Relaxed structures from a DFT study of one Kr atom on free-standing monolayer h-BN with a triangular nine-atom hole (six B and three N) whose 9 rim atoms each carry one H

They can include metastable forms, forms that only their symmetry keeps from distorting, and reference structures, such as a clean host or a free molecule. Many lattices were held, and may come from another functional. Learned potentials proposed many of the starting structures, and made any amorphous part.

A sheet (42 B, 9 H, 1 Kr and 45 N atoms), relaxed in r2SCAN+rVV10:
97
Lattice="14.9898 8.6544 0 -14.9898 8.6544 0 0 0 14" pbc="T T F"
H -11.888 9.812 5.344
H -13.204 7.623 5.407
N -12.354 7.133 5.644
N -11.086 9.317 5.704
B -11.147 7.89 5.823
H 0.463 14.135 5.825
B 2.559 14.393 5.976
B -9.952 10.09 6.141
N 1.325 13.666 6.059
N -9.94 7.188 6.196
B -9.956 5.755 6.348
N 3.786 13.691 6.279
B -8.712 7.923 6.375
N -8.719 9.368 6.366
N -10 11.527 6.364
B 1.254 12.28 6.438
H -2.509 1.957 6.503
B 3.75 3.608 6.539
B 6.236 3.599 6.52
N 3.744 5.057 6.547
B -7.488 10.095 6.549
N 2.505 11.555 6.522
B 3.763 12.263 6.472
N -8.724 5.042 6.583
N 6.234 5.043 6.622
B 2.495 5.787 6.612
B 4.99 5.775 6.591
N -7.477 7.206 6.586
N 2.494 7.231 6.626
N 4.99 7.218 6.642
B 3.744 7.946 6.634
N 1.245 9.406 6.649
N 3.746 9.388 6.643
B 2.5 10.117 6.615
N -7.5 11.538 6.584
N 5.006 11.543 6.623
H -0.002 1.93 6.698
N -0.002 2.939 6.697
N 2.496 2.949 6.734
N -2.501 2.951 6.673
B -1.25 3.634 6.701
B 1.246 3.633 6.703
N 1.244 5.076 6.652
B -7.478 5.764 6.662
B -0.001 5.798 6.706
N -0.001 7.241 6.708
B -6.238 7.935 6.688
B 1.246 7.96 6.661
N -6.243 9.378 6.672
B -0.001 10.139 6.71
B 4.998 10.103 6.679
N 0 11.594 6.708
B 6.258 12.259 6.688
N -6.237 5.044 6.818
N -1.247 5.076 6.759
B -4.992 5.776 6.844
B -2.498 5.787 6.809
B 7.476 5.763 6.779
N -4.992 7.219 6.795
N -2.496 7.232 6.798
B -3.746 7.947 6.797
B 6.236 7.935 6.754
B -1.248 7.961 6.759
N -3.748 9.389 6.79
N -1.246 9.406 6.773
N 6.241 9.377 6.771
B -5 10.104 6.759
B -2.501 10.117 6.811
N -5.008 11.543 6.815
B -6.26 12.259 6.753
H 2.502 1.955 6.898
B -3.753 3.609 6.883
N 8.722 5.043 6.856
N -3.746 5.058 6.879
N 7.475 7.206 6.856
B 7.486 10.095 6.893
N 7.498 11.539 6.858
N -2.506 11.555 6.903
B 8.752 12.254 6.918
B -3.764 12.264 6.957
B -1.254 12.281 6.98
B 9.956 5.756 7.08
B 8.711 7.923 7.062
N 8.717 9.369 7.072
N 9.998 11.528 7.065
N -3.785 13.693 7.143
N 9.941 7.19 7.231
B 9.951 10.091 7.288
N -1.322 13.668 7.351
B -2.554 14.397 7.427
B 11.152 7.894 7.584
H -0.459 14.141 7.576
N 12.365 7.143 7.736
N 11.089 9.32 7.715
H 13.217 7.633 7.967
H 11.895 9.814 8.064
Kr -13.91 8.328 8.656

A sheet (42 B, 9 H, 1 Kr and 45 N atoms), relaxed in r2SCAN+rVV10:
97
Lattice="14.9898 8.6544 0 -14.9898 8.6544 0 0 0 14" pbc="T T F"
Kr 13.951 8.37 5.349
H -11.888 9.808 5.894
H -13.215 7.629 6.014
N -12.364 7.14 6.25
N -11.084 9.316 6.254
B -11.15 7.891 6.399
H 0.458 14.139 6.418
N 1.321 13.667 6.645
B 2.554 14.396 6.567
B -9.95 10.09 6.685
N -9.941 7.189 6.762
B -9.957 5.756 6.919
B -8.712 7.922 6.931
N -8.717 9.368 6.913
N -9.998 11.528 6.901
N 3.783 13.693 6.856
B 1.252 12.28 7.018
B 3.762 12.264 7.044
H -2.507 1.954 7.091
B 3.751 3.609 7.076
B 6.237 3.6 7.058
N -8.725 5.042 7.149
N 3.744 5.058 7.087
B 4.991 5.776 7.132
N -7.477 7.206 7.144
B -7.487 10.095 7.096
N -7.499 11.538 7.126
N 2.504 11.555 7.097
N 6.236 5.044 7.16
N 1.245 5.076 7.206
B -7.478 5.763 7.226
B 2.496 5.787 7.16
N 2.494 7.232 7.181
N 4.991 7.218 7.19
B -6.238 7.934 7.245
B 3.744 7.946 7.189
B 1.246 7.96 7.225
N -6.242 9.377 7.224
N 1.245 9.406 7.219
N 3.746 9.389 7.205
B 2.499 10.117 7.184
B 4.997 10.103 7.241
N 5.005 11.543 7.189
H 0 1.93 7.261
N -2.499 2.948 7.255
N 0 2.939 7.265
N 2.498 2.95 7.274
B -1.249 3.632 7.274
B 1.248 3.634 7.256
N -1.246 5.075 7.327
B -0.001 5.798 7.269
B 7.476 5.764 7.325
N -0.001 7.24 7.274
B 6.236 7.935 7.305
B -1.248 7.96 7.329
N -1.247 9.405 7.345
N 6.241 9.377 7.329
B -4.999 10.102 7.316
B -0.001 10.139 7.284
N -0.002 11.593 7.288
B -6.259 12.259 7.302
B 6.257 12.259 7.254
H 2.506 1.956 7.443
N -6.237 5.043 7.384
N 8.722 5.042 7.407
N -3.746 5.056 7.449
B -4.992 5.775 7.41
B -2.498 5.786 7.378
N -4.992 7.218 7.358
N -2.496 7.231 7.367
N 7.476 7.206 7.407
B -3.746 7.945 7.363
N -3.748 9.388 7.353
B -2.502 10.116 7.38
N -5.008 11.542 7.371
N 7.497 11.538 7.424
B -3.752 3.608 7.458
B 7.486 10.095 7.455
N -2.507 11.554 7.474
B -3.765 12.263 7.523
B 8.752 12.253 7.486
B 9.954 5.755 7.645
B 8.71 7.922 7.623
N 8.717 9.368 7.637
N 9.998 11.527 7.638
B -1.256 12.279 7.558
N -3.788 13.691 7.716
N 9.938 7.188 7.8
B 9.95 10.089 7.86
N -1.327 13.665 7.937
B -2.56 14.392 8.018
B 11.145 7.889 8.172
H -0.465 14.135 8.171
N 12.353 7.133 8.348
N 11.085 9.317 8.293
H 13.203 7.623 8.585
H 11.888 9.811 8.651
